Relaxed point defects in AgBiK2 (Cmcm)

Each is one defect in a periodic cell, named by the atoms that it adds and removes. Nearby atoms may have rearranged, and its site needn't be the most stable one. Unless it was free, the lattice is the bulk crystal's, which may come from another functional.

One Ag vacancy (Ag15Bi16K32, net moment 1 μB), relaxed in r2SCAN+rVV10:
63
Lattice="10.5421 -8.388 0 -21.0843 0 0 -10.5421 16.7761 -12.5724" pbc="T T T"
Bi -21.084 10.468 -11.052
Bi -15.817 6.478 -10.997
Bi -5.267 6.478 -10.997
K -17.599 9.663 -10.986
K -13.97 9.654 -11.01
K -7.114 9.654 -11.01
K -3.485 9.663 -10.986
Bi -10.542 10.702 -11.017
K -22.92 13.761 -11.022
K -19.248 13.761 -11.022
K -12.334 13.951 -10.987
K -8.75 13.951 -10.987
Ag -10.542 8.388 -9.467
Ag -15.819 4.191 -9.425
Ag -5.265 4.191 -9.425
Ag -21.084 8.435 -9.216
K -12.361 2.905 -7.85
K -8.724 2.905 -7.85
K -1.843 2.948 -7.893
K 1.843 2.948 -7.893
Bi -10.542 6.08 -7.909
K -13.983 7.111 -7.875
K -7.101 7.111 -7.875
Bi -26.353 10.29 -7.853
Bi -15.816 10.29 -7.853
Bi -21.084 6.079 -7.77
K -17.641 7.121 -7.837
K -3.443 7.121 -7.837
Ag -10.542 8.396 -6.373
Ag -15.812 4.194 -6.286
Ag -5.272 4.194 -6.286
Ag -10.542 -0.007 -6.199
Bi 0 2.309 -4.802
Bi -5.268 -1.902 -4.719
Bi 5.268 -1.902 -4.719
K -17.641 1.267 -4.736
K -13.983 1.277 -4.697
K -7.101 1.277 -4.697
K -3.443 1.267 -4.736
Bi -10.542 2.308 -4.663
K -22.927 5.44 -4.679
K -19.241 5.44 -4.679
K -12.361 5.483 -4.722
K -8.724 5.483 -4.722
Ag 0 -0.047 -3.356
Ag -10.542 0 -3.105
Ag -15.819 4.197 -3.147
Ag -5.265 4.197 -3.147
K -12.334 -5.563 -1.586
K -8.75 -5.563 -1.586
K -1.836 -5.373 -1.55
K 1.836 -5.373 -1.55
Bi -10.542 -2.314 -1.555
K -17.599 -1.275 -1.586
K -13.97 -1.266 -1.563
K -7.114 -1.266 -1.563
K -3.485 -1.275 -1.586
Bi -15.817 1.91 -1.576
Bi -5.267 1.91 -1.576
Bi 0 -2.08 -1.521
Ag -5.271 -4.194 0
Ag 5.271 -4.194 0
Ag -10.542 0 0
